Relaxed structures from a DFT study of CoCp(CO)2 adsorbed on Si-terminated CoSi2(111) precovered with 1.3 Co(Cp) per nm²

They can include metastable forms and reference structures, such as a clean host or a free molecule. Learned potentials proposed many of the starting structures, and made any amorphous part.

A slab (C17Co51H15O2Si96), relaxed in rev-vdW-DF2 with the first 72 atoms held:
181
Lattice="13.1029 0 0 -6.5515 11.3475 0 0 0 30" pbc="T T F"
Si 4.368 0 6
Si 10.919 0 6
Si 1.092 1.891 6
Si 7.643 1.891 6
Si -2.184 3.783 6
Si 4.368 3.783 6
Si 1.092 5.674 6
Si 7.643 5.674 6
Si -2.184 7.565 6
Si 4.368 7.565 6
Si -5.46 9.456 6
Si 1.092 9.456 6
Co 2.184 0 6.772
Co 8.735 0 6.772
Co -1.092 1.891 6.772
Co 5.46 1.891 6.772
Co 2.184 3.783 6.772
Co 8.735 3.783 6.772
Co -1.092 5.674 6.772
Co 5.459 5.674 6.772
Co -4.368 7.565 6.772
Co 2.184 7.565 6.772
Co -1.092 9.456 6.772
Co 5.459 9.456 6.772
Si 0 0 7.544
Si 6.551 0 7.544
Si 3.276 1.891 7.544
Si 9.827 1.891 7.544
Si 0 3.783 7.544
Si 6.551 3.783 7.544
Si -3.276 5.674 7.544
Si 3.276 5.674 7.544
Si 0 7.565 7.544
Si 6.551 7.565 7.544
Si -3.276 9.456 7.544
Si 3.276 9.456 7.544
Si 2.184 0 9.088
Si 8.735 0 9.088
Si -1.092 1.891 9.088
Si 5.46 1.891 9.088
Si 2.184 3.783 9.088
Si 8.735 3.783 9.088
Si -1.092 5.674 9.088
Si 5.459 5.674 9.088
Si -4.368 7.565 9.088
Si 2.184 7.565 9.088
Si -1.092 9.456 9.088
Si 5.459 9.456 9.088
Co 0 0 9.861
Co 6.551 0 9.861
Co 3.276 1.891 9.861
Co 9.827 1.891 9.861
Co 0 3.783 9.861
Co 6.551 3.783 9.861
Co -3.276 5.674 9.861
Co 3.276 5.674 9.861
Co 0 7.565 9.861
Co 6.551 7.565 9.861
Co -3.276 9.456 9.861
Co 3.276 9.456 9.861
Si 4.368 0 10.633
Si 10.919 0 10.633
Si 1.092 1.891 10.633
Si 7.643 1.891 10.633
Si -2.184 3.783 10.633
Si 4.368 3.783 10.633
Si 1.092 5.674 10.633
Si 7.643 5.674 10.633
Si -2.184 7.565 10.633
Si 4.368 7.565 10.633
Si -5.46 9.456 10.633
Si 1.092 9.456 10.633
Si 0.009 0.022 12.179
Si 6.561 0.001 12.182
Si 3.268 1.894 12.169
Si 9.829 1.876 12.181
Si 0.005 3.789 12.17
Si 6.527 3.791 12.182
Si 3.273 5.685 12.18
Si 9.813 5.68 12.178
Si 0.009 7.549 12.189
Si 6.551 7.561 12.181
Si -3.269 9.453 12.177
Si 3.285 9.453 12.182
Co 4.37 0.002 12.927
Co 7.649 1.9 12.938
Co 10.916 3.784 12.891
Co -2.19 7.563 12.948
Co -5.462 9.463 12.904
Co 1.101 9.453 12.934
Co 1.096 1.921 12.975
Co 4.329 3.787 12.972
Co 1.102 5.653 12.995
Co 7.631 5.679 12.955
Co 4.38 7.564 12.965
Co 4.381 11.339 12.957
Si 2.193 0.007 13.689
Si 8.737 0.001 13.716
Si 5.465 1.893 13.677
Si 12.003 1.893 13.706
Si 8.724 3.789 13.699
Si -1.095 5.673 13.689
Si 5.451 5.672 13.748
Si 2.192 7.565 13.714
Si 8.729 7.568 13.721
Si -1.079 9.454 13.7
Si 5.47 9.453 13.728
Si 2.169 3.788 13.797
Si 10.884 3.784 15.122
Si -5.457 9.467 15.149
Si 7.652 1.901 15.244
Si 4.311 3.786 15.238
Si -2.19 7.569 15.246
Si 1.108 9.444 15.241
Si -2.151 11.337 15.21
Si 1.079 1.887 15.256
Si 1.117 5.668 15.323
Si 7.615 5.679 15.256
Si 4.383 7.558 15.284
Si 4.377 11.323 15.26
Co 5.463 1.907 15.959
Co 11.972 1.936 16.038
Co 8.793 3.799 16.033
Co -1.135 5.644 15.992
Co 2.199 7.559 16.012
Co -1.077 9.449 16.019
Co -4.377 11.326 16.002
Co 2.195 11.338 16.032
Co 5.414 5.609 16.076
Co 8.676 7.63 16.062
Co 5.545 9.448 16.069
Co 2.157 3.747 16.416
Si -0.013 0.045 16.639
Si 3.326 1.782 16.64
Si 9.802 1.865 16.649
Si -0.11 3.804 16.595
Si -3.309 5.742 16.61
Si -3.222 9.467 16.617
Si 0.02 11.336 16.637
Si 6.644 3.797 16.714
Si 6.508 7.506 16.704
Si 0.008 7.563 16.681
Si 3.295 9.454 16.69
Si 3.307 5.765 16.959
Co 4.572 3.573 17.69
Co 10.865 3.825 17.78
Co -5.329 9.613 17.767
C 1.726 3.281 18.036
C 5.05 2.275 18.721
C 3.213 5.873 19.045
O 1.453 2.88 19.111
H 2.125 5.981 19.137
H 2.672 0.248 19.273
H 8.497 4.411 19.28
H 3.869 7.996 19.272
C 9.553 4.171 19.377
C -2.47 5.111 19.415
H -2.559 6.195 19.385
H -2.994 9.048 19.384
C -4.037 9.358 19.398
C -4.503 10.71 19.358
H -0.025 0.21 19.493
O 5.347 1.496 19.538
H 9.541 1.927 19.507
C 10.107 2.856 19.476
C -1.249 4.377 19.528
C 3.887 4.618 19.474
C 4.082 6.943 19.459
C 7.926 8.501 19.513
C -5.927 10.688 19.456
C -1.576 2.985 19.568
H -0.253 4.803 19.607
H 7.957 7.416 19.555
H 5.729 8.994 19.637
C 6.757 9.325 19.553
H -0.858 2.177 19.653
H 3.321 3.778 19.87
C 5.132 5.001 20.022
C 5.24 6.407 20.007
H 5.864 4.313 20.445
H 6.091 6.963 20.386

A slab (C17Co51H15O2Si96), relaxed in rev-vdW-DF2 with the first 72 atoms held:
181
Lattice="13.1029 0 0 -6.5515 11.3475 0 0 0 30" pbc="T T F"
Si 4.368 0 6
Si 10.919 0 6
Si 1.092 1.891 6
Si 7.643 1.891 6
Si -2.184 3.783 6
Si 4.368 3.783 6
Si 1.092 5.674 6
Si 7.643 5.674 6
Si -2.184 7.565 6
Si 4.368 7.565 6
Si -5.46 9.456 6
Si 1.092 9.456 6
Co 2.184 0 6.772
Co 8.735 0 6.772
Co -1.092 1.891 6.772
Co 5.46 1.891 6.772
Co 2.184 3.783 6.772
Co 8.735 3.783 6.772
Co -1.092 5.674 6.772
Co 5.459 5.674 6.772
Co -4.368 7.565 6.772
Co 2.184 7.565 6.772
Co -1.092 9.456 6.772
Co 5.459 9.456 6.772
Si 0 0 7.544
Si 6.551 0 7.544
Si 3.276 1.891 7.544
Si 9.827 1.891 7.544
Si 0 3.783 7.544
Si 6.551 3.783 7.544
Si -3.276 5.674 7.544
Si 3.276 5.674 7.544
Si 0 7.565 7.544
Si 6.551 7.565 7.544
Si -3.276 9.456 7.544
Si 3.276 9.456 7.544
Si 2.184 0 9.088
Si 8.735 0 9.088
Si -1.092 1.891 9.088
Si 5.46 1.891 9.088
Si 2.184 3.783 9.088
Si 8.735 3.783 9.088
Si -1.092 5.674 9.088
Si 5.459 5.674 9.088
Si -4.368 7.565 9.088
Si 2.184 7.565 9.088
Si -1.092 9.456 9.088
Si 5.459 9.456 9.088
Co 0 0 9.861
Co 6.551 0 9.861
Co 3.276 1.891 9.861
Co 9.827 1.891 9.861
Co 0 3.783 9.861
Co 6.551 3.783 9.861
Co -3.276 5.674 9.861
Co 3.276 5.674 9.861
Co 0 7.565 9.861
Co 6.551 7.565 9.861
Co -3.276 9.456 9.861
Co 3.276 9.456 9.861
Si 4.368 0 10.633
Si 10.919 0 10.633
Si 1.092 1.891 10.633
Si 7.643 1.891 10.633
Si -2.184 3.783 10.633
Si 4.368 3.783 10.633
Si 1.092 5.674 10.633
Si 7.643 5.674 10.633
Si -2.184 7.565 10.633
Si 4.368 7.565 10.633
Si -5.46 9.456 10.633
Si 1.092 9.456 10.633
Si 0.003 0.005 12.172
Si 6.551 0.004 12.181
Si 3.245 1.892 12.191
Si 9.83 1.894 12.167
Si -0.011 3.771 12.169
Si 6.541 3.776 12.178
Si -3.252 5.644 12.189
Si 3.28 5.674 12.173
Si -0.007 7.576 12.179
Si 6.552 7.571 12.18
Si -3.271 9.455 12.18
Si 3.298 9.489 12.188
Co 4.364 0.002 12.931
Co 7.644 1.896 12.934
Co 4.361 3.784 12.944
Co 1.086 5.668 12.89
Co 7.652 5.669 12.892
Co -2.185 7.558 12.946
Co 4.372 7.569 12.932
Co -5.456 9.458 12.942
Co 1.098 9.464 12.933
Co 10.938 0.038 13.005
Co 1.056 1.899 13.018
Co -2.164 3.747 13.027
Si 2.187 0.002 13.706
Si 8.742 0.006 13.709
Si 5.45 1.887 13.711
Si 2.183 3.784 13.703
Si 8.732 3.779 13.706
Si -1.093 5.677 13.719
Si 5.462 5.675 13.7
Si 2.187 7.573 13.671
Si 8.738 7.556 13.698
Si -1.093 9.461 13.716
Si 5.464 9.465 13.712
Si -1.087 1.887 13.785
Si 1.096 5.687 15.123
Si 7.644 5.668 15.136
Si 7.61 1.887 15.217
Si 4.37 3.782 15.239
Si -2.199 7.574 15.249
Si 4.38 7.564 15.226
Si -5.44 9.432 15.245
Si 1.08 9.461 15.233
Si -2.2 11.337 15.241
Si 10.963 0.065 15.347
Si 10.934 3.749 15.343
Si 1.026 1.883 15.358
Co 8.73 0.002 16.006
Co 5.443 1.878 16.035
Co 2.167 3.836 16.014
Co 8.702 3.825 16.022
Co -1.03 5.688 16.045
Co 5.528 5.673 16.036
Co 2.168 7.512 15.973
Co 8.711 7.495 16.024
Co -1.107 9.465 16.038
Co 5.464 9.473 16.012
Co -4.395 11.34 16.001
Si 3.273 1.892 16.633
Si 6.529 3.736 16.642
Si -3.227 5.667 16.638
Si 3.342 5.678 16.605
Si -0.006 7.616 16.624
Si 6.538 7.602 16.637
Si 3.259 9.43 16.585
Si 9.664 1.895 16.704
Co 11.963 1.959 16.651
Si 0.057 3.87 16.689
Si -3.297 9.454 16.691
Si -0.002 11.345 16.709
Si -6.508 11.278 16.854
Co 7.657 5.649 17.754
Co 1.153 5.776 17.779
C -1.445 2.528 18.341
H 3.494 10.752 18.804
Co 12.552 0.805 19.001
H 5.766 9.306 19.042
O -1.889 3.352 19.092
C 1.02 1.484 19.186
H 3.281 7.058 19.213
C 2.335 6.534 19.328
H 0.847 8.219 19.275
H 8.475 3.465 19.4
C 8.087 4.479 19.435
C 6.709 4.862 19.448
C 8.878 5.67 19.446
C 1.044 7.152 19.352
O 2.067 1.867 19.509
H 5.859 4.183 19.462
H 2.942 4.372 19.523
C 2.157 5.124 19.5
H -3.139 5.697 19.474
C 0.071 6.12 19.533
C 6.649 6.291 19.469
C 7.99 6.792 19.465
H 5.742 6.888 19.5
H 8.285 7.839 19.466
C 4.312 10.949 19.495
C 0.757 4.871 19.625
H -1.004 6.263 19.583
C 5.512 10.184 19.63
H 0.286 3.912 19.803
C 10.918 0.688 20.418
H 10.169 1.466 20.526
C 6.324 10.829 20.598
H -5.784 10.519 20.911
C 12.16 0.638 21.088
H -0.578 1.35 21.824

A slab (C17Co51H15O2Si96), relaxed in rev-vdW-DF2 with the first 72 atoms held:
181
Lattice="13.1029 0 0 -6.5515 11.3475 0 0 0 30" pbc="T T F"
Si 4.368 0 6
Si 10.919 0 6
Si 1.092 1.891 6
Si 7.643 1.891 6
Si -2.184 3.783 6
Si 4.368 3.783 6
Si 1.092 5.674 6
Si 7.643 5.674 6
Si -2.184 7.565 6
Si 4.368 7.565 6
Si -5.46 9.456 6
Si 1.092 9.456 6
Co 2.184 0 6.772
Co 8.735 0 6.772
Co -1.092 1.891 6.772
Co 5.46 1.891 6.772
Co 2.184 3.783 6.772
Co 8.735 3.783 6.772
Co -1.092 5.674 6.772
Co 5.459 5.674 6.772
Co -4.368 7.565 6.772
Co 2.184 7.565 6.772
Co -1.092 9.456 6.772
Co 5.459 9.456 6.772
Si 0 0 7.544
Si 6.551 0 7.544
Si 3.276 1.891 7.544
Si 9.827 1.891 7.544
Si 0 3.783 7.544
Si 6.551 3.783 7.544
Si -3.276 5.674 7.544
Si 3.276 5.674 7.544
Si 0 7.565 7.544
Si 6.551 7.565 7.544
Si -3.276 9.456 7.544
Si 3.276 9.456 7.544
Si 2.184 0 9.088
Si 8.735 0 9.088
Si -1.092 1.891 9.088
Si 5.46 1.891 9.088
Si 2.184 3.783 9.088
Si 8.735 3.783 9.088
Si -1.092 5.674 9.088
Si 5.459 5.674 9.088
Si -4.368 7.565 9.088
Si 2.184 7.565 9.088
Si -1.092 9.456 9.088
Si 5.459 9.456 9.088
Co 0 0 9.861
Co 6.551 0 9.861
Co 3.276 1.891 9.861
Co 9.827 1.891 9.861
Co 0 3.783 9.861
Co 6.551 3.783 9.861
Co -3.276 5.674 9.861
Co 3.276 5.674 9.861
Co 0 7.565 9.861
Co 6.551 7.565 9.861
Co -3.276 9.456 9.861
Co 3.276 9.456 9.861
Si 4.368 0 10.633
Si 10.919 0 10.633
Si 1.092 1.891 10.633
Si 7.643 1.891 10.633
Si -2.184 3.783 10.633
Si 4.368 3.783 10.633
Si 1.092 5.674 10.633
Si 7.643 5.674 10.633
Si -2.184 7.565 10.633
Si 4.368 7.565 10.633
Si -5.46 9.456 10.633
Si 1.092 9.456 10.633
Si 0.001 0.001 12.181
Si 6.561 0.004 12.179
Si 3.294 1.896 12.177
Si 9.84 1.878 12.18
Si -0.012 3.776 12.181
Si 6.547 3.777 12.182
Si 3.289 5.699 12.185
Si 9.829 5.661 12.181
Si -0.026 7.554 12.176
Si 6.54 7.578 12.18
Si -3.292 9.452 12.188
Si 3.274 9.458 12.175
Co 4.384 0.001 12.928
Co 1.105 1.898 12.929
Co 1.087 5.671 12.902
Co 7.637 5.681 12.896
Co 1.076 9.436 12.912
Co 7.647 1.899 12.951
Co 4.369 3.793 12.95
Co 10.919 3.775 12.969
Co -2.199 7.553 12.957
Co 4.379 7.6 12.993
Co 7.614 9.455 12.99
Co 4.38 11.328 12.976
Si 2.201 0.005 13.666
Si -1.079 1.884 13.71
Si 5.466 1.896 13.73
Si 2.189 3.793 13.696
Si 8.738 3.78 13.704
Si -1.103 5.665 13.735
Si 5.457 5.683 13.714
Si 2.175 7.565 13.696
Si 8.726 7.564 13.707
Si -1.106 9.449 13.713
Si 2.18 11.336 13.654
Si 5.457 9.471 13.826
Si 1.07 5.664 15.147
Si 7.643 5.662 15.142
Si 4.414 0.004 15.234
Si 1.132 1.914 15.223
Si 1.038 9.433 15.193
Si 7.66 1.904 15.278
Si 10.908 3.748 15.299
Si 4.367 3.781 15.254
Si -2.196 7.546 15.262
Si 4.359 7.591 15.298
Si 7.625 9.464 15.306
Si 4.361 11.336 15.307
Co 2.246 0 15.939
Co 2.144 11.313 15.91
Co -1.067 1.85 16.002
Co 2.163 3.842 16.019
Co 8.709 3.846 16.011
Co 5.508 5.68 16.036
Co 2.137 7.505 16.012
Co 8.705 7.513 16.023
Co -1.107 9.442 16.045
Co 5.463 1.9 16.055
Co -1.038 5.657 16.081
Co 5.398 9.467 16.388
Si 3.322 5.678 16.62
Si 6.561 7.556 16.623
Si 3.112 9.45 16.616
Si 0.166 0.078 16.671
Si 3.271 1.901 16.673
Si 9.814 1.854 16.748
Si -0.003 3.723 16.659
Si 6.548 3.766 16.671
Si -3.244 5.671 16.672
Si -0.023 7.591 16.676
Si -3.28 9.445 16.668
Si -0.002 11.339 16.696
Co 1.131 5.684 17.755
Co 7.569 5.712 17.799
C 5.02 9.346 18.287
Co 5.547 11.097 18.474
C 9.777 1.704 18.691
H 8.711 1.894 18.93
H 10.788 3.711 19.055
O 4.651 8.56 19.122
C 10.217 0.362 19.238
C 10.717 2.663 19.343
C -6.042 10.909 19.309
H 2.969 10.872 19.272
H 3.255 4.654 19.393
C 2.285 5.146 19.41
C 6.304 6.09 19.421
H 5.262 6.381 19.352
C 2.049 6.558 19.424
C 7.41 7.001 19.44
H 2.809 7.335 19.395
H 7.349 8.085 19.431
H 0.866 3.404 19.465
C 1.019 4.48 19.451
C 6.821 4.763 19.511
H -1.07 5.309 19.542
C 0 5.484 19.499
C 8.61 6.23 19.537
C 0.635 6.765 19.478
H 0.134 7.729 19.534
H 6.236 3.846 19.552
C 8.243 4.851 19.591
H -3.485 6.635 19.591
H 8.918 4.012 19.71
O -5.103 10.709 19.966
C 11.242 0.588 20.189
C 11.545 2.016 20.201
H -0.758 2.465 20.79
H 4.951 11.258 21.003

A slab (C17Co51H15O2Si96), relaxed in rev-vdW-DF2 with the first 72 atoms held:
181
Lattice="13.1029 0 0 -6.5515 11.3475 0 0 0 30" pbc="T T F"
Si 4.368 0 6
Si 10.919 0 6
Si 1.092 1.891 6
Si 7.643 1.891 6
Si -2.184 3.783 6
Si 4.368 3.783 6
Si 1.092 5.674 6
Si 7.643 5.674 6
Si -2.184 7.565 6
Si 4.368 7.565 6
Si -5.46 9.456 6
Si 1.092 9.456 6
Co 2.184 0 6.772
Co 8.735 0 6.772
Co -1.092 1.891 6.772
Co 5.46 1.891 6.772
Co 2.184 3.783 6.772
Co 8.735 3.783 6.772
Co -1.092 5.674 6.772
Co 5.459 5.674 6.772
Co -4.368 7.565 6.772
Co 2.184 7.565 6.772
Co -1.092 9.456 6.772
Co 5.459 9.456 6.772
Si 0 0 7.544
Si 6.551 0 7.544
Si 3.276 1.891 7.544
Si 9.827 1.891 7.544
Si 0 3.783 7.544
Si 6.551 3.783 7.544
Si -3.276 5.674 7.544
Si 3.276 5.674 7.544
Si 0 7.565 7.544
Si 6.551 7.565 7.544
Si -3.276 9.456 7.544
Si 3.276 9.456 7.544
Si 2.184 0 9.088
Si 8.735 0 9.088
Si -1.092 1.891 9.088
Si 5.46 1.891 9.088
Si 2.184 3.783 9.088
Si 8.735 3.783 9.088
Si -1.092 5.674 9.088
Si 5.459 5.674 9.088
Si -4.368 7.565 9.088
Si 2.184 7.565 9.088
Si -1.092 9.456 9.088
Si 5.459 9.456 9.088
Co 0 0 9.861
Co 6.551 0 9.861
Co 3.276 1.891 9.861
Co 9.827 1.891 9.861
Co 0 3.783 9.861
Co 6.551 3.783 9.861
Co -3.276 5.674 9.861
Co 3.276 5.674 9.861
Co 0 7.565 9.861
Co 6.551 7.565 9.861
Co -3.276 9.456 9.861
Co 3.276 9.456 9.861
Si 4.368 0 10.633
Si 10.919 0 10.633
Si 1.092 1.891 10.633
Si 7.643 1.891 10.633
Si -2.184 3.783 10.633
Si 4.368 3.783 10.633
Si 1.092 5.674 10.633
Si 7.643 5.674 10.633
Si -2.184 7.565 10.633
Si 4.368 7.565 10.633
Si -5.46 9.456 10.633
Si 1.092 9.456 10.633
Si 0.003 0.009 12.173
Si 6.551 0.006 12.175
Si 3.236 1.881 12.193
Si 9.822 1.9 12.17
Si -0.001 3.776 12.166
Si 6.555 3.791 12.176
Si 9.84 5.633 12.192
Si 3.269 5.683 12.175
Si 0.015 7.565 12.178
Si 6.555 7.568 12.176
Si -3.275 9.468 12.178
Si 3.287 9.487 12.191
Co 4.365 0.004 12.946
Co 7.636 1.902 12.938
Co 4.356 3.781 12.892
Co 1.093 5.666 12.941
Co 7.652 5.675 12.942
Co -2.18 7.559 12.888
Co 4.369 7.57 12.926
Co -5.455 9.462 12.941
Co 1.09 9.465 12.938
Co 10.932 0.04 12.996
Co 1.054 1.897 13.024
Co -2.161 3.744 13.019
Si 2.181 0.003 13.739
Si 8.734 0.01 13.701
Si 5.449 1.896 13.694
Si 2.181 3.78 13.72
Si 8.736 3.782 13.741
Si -1.089 5.671 13.699
Si 5.459 5.676 13.68
Si -4.358 7.563 13.693
Si 2.189 7.578 13.713
Si -1.095 9.458 13.695
Si 5.46 9.464 13.682
Si 12.013 1.885 13.782
Si 4.361 3.787 15.133
Si -2.173 7.561 15.132
Si 4.358 0 15.249
Si 7.605 1.893 15.228
Si 1.114 5.702 15.215
Si 7.646 5.684 15.239
Si 4.381 7.559 15.224
Si 7.655 9.43 15.24
Si 1.069 9.466 15.238
Si 10.955 0.063 15.337
Si -2.155 3.737 15.342
Si 1.024 1.877 15.361
Co 8.714 0.01 15.994
Co 5.411 1.94 16.023
Co 5.438 5.631 15.991
Co -1.092 5.716 16.012
Co -4.297 7.551 16.019
Co 2.19 7.577 16.047
Co -1.131 9.413 16.019
Co 5.47 9.453 15.964
Co 2.235 3.792 16.054
Co 8.739 3.779 16.066
Co -4.402 11.34 16.054
Co -1.113 1.947 16.631
Si 3.258 1.862 16.646
Si 6.586 3.782 16.619
Si 9.827 5.641 16.643
Si 3.268 5.721 16.644
Si 0.039 7.574 16.645
Si 6.561 7.566 16.638
Si -3.304 9.489 16.648
Si 3.274 9.458 16.588
Si 6.534 0.009 16.669
Si 9.693 1.887 16.735
Si 0.08 3.907 16.674
Si 6.566 11.239 16.85
Co 4.422 3.866 17.744
Co -2.189 7.554 17.742
C -1.187 2.529 18.356
H 3.134 11.013 18.749
Co 12.42 0.649 18.984
O -1.414 3.403 19.144
H 5.135 9.219 19.062
H 6.025 5.691 19.245
C 0.993 0.902 19.252
C 5.316 4.873 19.344
H 6.641 3.054 19.389
C 5.64 3.479 19.401
C 3.893 4.999 19.421
H 3.336 5.934 19.439
H -0.431 6.074 19.445
C -2.644 6.426 19.44
C -1.258 6.779 19.445
C -3.406 7.638 19.434
H 8.612 7.711 19.408
C -1.163 8.207 19.441
C -2.492 8.74 19.436
H -0.244 8.789 19.447
C 3.964 11.093 19.447
C 4.418 2.746 19.508
C 3.339 3.685 19.523
H -3.032 5.41 19.469
H -2.76 9.794 19.459
H 4.33 1.668 19.581
H 2.282 3.45 19.594
C 5.012 10.142 19.622
O 2.074 0.911 19.68
C 10.734 0.831 20.349
H 10.126 1.728 20.418
C 5.894 10.659 20.608
H 6.808 10.185 20.961
C 11.926 0.582 21.061
H -0.713 1.236 21.794

A slab (C17Co51H15O2Si96), relaxed in rev-vdW-DF2 with the first 72 atoms held:
181
Lattice="13.1029 0 0 -6.5515 11.3475 0 0 0 30" pbc="T T F"
Si 4.368 0 6
Si 10.919 0 6
Si 1.092 1.891 6
Si 7.643 1.891 6
Si -2.184 3.783 6
Si 4.368 3.783 6
Si 1.092 5.674 6
Si 7.643 5.674 6
Si -2.184 7.565 6
Si 4.368 7.565 6
Si -5.46 9.456 6
Si 1.092 9.456 6
Co 2.184 0 6.772
Co 8.735 0 6.772
Co -1.092 1.891 6.772
Co 5.46 1.891 6.772
Co 2.184 3.783 6.772
Co 8.735 3.783 6.772
Co -1.092 5.674 6.772
Co 5.459 5.674 6.772
Co -4.368 7.565 6.772
Co 2.184 7.565 6.772
Co -1.092 9.456 6.772
Co 5.459 9.456 6.772
Si 0 0 7.544
Si 6.551 0 7.544
Si 3.276 1.891 7.544
Si 9.827 1.891 7.544
Si 0 3.783 7.544
Si 6.551 3.783 7.544
Si -3.276 5.674 7.544
Si 3.276 5.674 7.544
Si 0 7.565 7.544
Si 6.551 7.565 7.544
Si -3.276 9.456 7.544
Si 3.276 9.456 7.544
Si 2.184 0 9.088
Si 8.735 0 9.088
Si -1.092 1.891 9.088
Si 5.46 1.891 9.088
Si 2.184 3.783 9.088
Si 8.735 3.783 9.088
Si -1.092 5.674 9.088
Si 5.459 5.674 9.088
Si -4.368 7.565 9.088
Si 2.184 7.565 9.088
Si -1.092 9.456 9.088
Si 5.459 9.456 9.088
Co 0 0 9.861
Co 6.551 0 9.861
Co 3.276 1.891 9.861
Co 9.827 1.891 9.861
Co 0 3.783 9.861
Co 6.551 3.783 9.861
Co -3.276 5.674 9.861
Co 3.276 5.674 9.861
Co 0 7.565 9.861
Co 6.551 7.565 9.861
Co -3.276 9.456 9.861
Co 3.276 9.456 9.861
Si 4.368 0 10.633
Si 10.919 0 10.633
Si 1.092 1.891 10.633
Si 7.643 1.891 10.633
Si -2.184 3.783 10.633
Si 4.368 3.783 10.633
Si 1.092 5.674 10.633
Si 7.643 5.674 10.633
Si -2.184 7.565 10.633
Si 4.368 7.565 10.633
Si -5.46 9.456 10.633
Si 1.092 9.456 10.633
Si 6.544 0.008 12.181
Si 3.287 1.888 12.181
Si 9.826 1.894 12.179
Si -0.001 3.793 12.18
Si 6.548 3.78 12.189
Si -3.272 5.674 12.188
Si 3.278 5.673 12.18
Si -0.003 7.552 12.182
Si 6.548 7.568 12.187
Si -3.278 9.451 12.181
Si 3.286 9.46 12.18
Si 6.543 11.338 12.182
Co 1.092 1.89 12.899
Co 7.644 1.889 12.946
Co -2.179 3.781 12.949
Co 4.363 3.782 12.949
Co 7.643 5.674 12.942
Co -2.18 7.565 12.95
Co 4.363 7.567 12.95
Co -5.461 9.459 12.948
Co 1.091 9.455 12.899
Co 10.919 0.004 12.955
Co 1.095 5.674 12.958
Co -2.185 11.342 12.953
Si 8.733 0.001 13.707
Si -1.091 1.895 13.711
Si 5.459 1.891 13.739
Si 2.184 3.781 13.711
Si 8.736 3.783 13.716
Si -1.093 5.673 13.75
Si 5.459 5.674 13.718
Si -4.368 7.564 13.715
Si 2.186 7.566 13.712
Si -1.093 9.453 13.711
Si 5.46 9.455 13.746
Si -4.369 11.344 13.708
Si 1.092 1.888 15.144
Si 1.089 9.453 15.143
Si 10.917 0.001 15.256
Si 7.65 1.885 15.254
Si 4.356 3.785 15.258
Si 10.916 3.775 15.258
Si 1.091 5.671 15.261
Si 7.643 5.674 15.259
Si -2.186 7.567 15.258
Si 4.36 7.557 15.258
Si -5.455 9.454 15.256
Si -2.186 11.34 15.255
Co 2.162 0.048 16.032
Co -1.034 1.881 16.035
Co 2.143 3.732 16.034
Co 8.74 3.77 16.024
Co 5.443 5.672 16.027
Co -4.363 7.572 16.022
Co 2.143 7.607 16.035
Co -1.035 9.459 16.039
Co 2.161 11.291 16.027
Co 5.463 1.897 16.07
Co -1.112 5.671 16.084
Co 5.466 9.441 16.078
Si 6.537 0.033 16.663
Si 3.311 1.893 16.664
Si 9.834 1.88 16.671
Si -0.027 3.81 16.671
Si 6.555 3.792 16.688
Si 3.262 5.672 16.684
Si 9.801 5.675 16.737
Si -0.027 7.533 16.675
Si 6.562 7.545 16.719
Si 3.313 9.448 16.656
Si -3.27 9.462 16.666
Si 6.538 11.308 16.661
Co 1.096 1.867 17.76
Co 1.102 9.475 17.759
H 7.003 5.395 19.128
H 8.792 3.393 19.228
H 3.249 8.584 19.446
C 2.249 9.012 19.442
C 1.928 10.408 19.433
H -4.323 11.195 19.44
H 2.639 11.229 19.397
H 6.496 0.121 19.49
H 12.645 0.155 19.471
C 1.697 0.796 19.452
C 0.274 0.959 19.451
C 2.289 2.099 19.461
H 3.354 2.319 19.491
C -0.011 2.361 19.46
H -1 2.814 19.459
C 1.234 3.066 19.465
H 1.354 4.146 19.478
H 0.925 7.196 19.5
C 1.022 8.277 19.47
H -1.117 8.979 19.492
C -0.057 9.217 19.479
C 0.502 10.534 19.458
C 7.559 5.073 20.008
C 8.494 4.021 20.066
O -3.622 8.678 20.081
O -0.808 5.579 20.321
C -3.649 7.531 20.257
C -1.962 5.682 20.404
Co 9.435 5.838 20.583
C 7.507 5.687 21.316
C 9.03 3.985 21.408
H 6.89 6.541 21.583
H 9.793 3.296 21.763
C 8.384 4.985 22.193
H 8.56 5.199 23.242
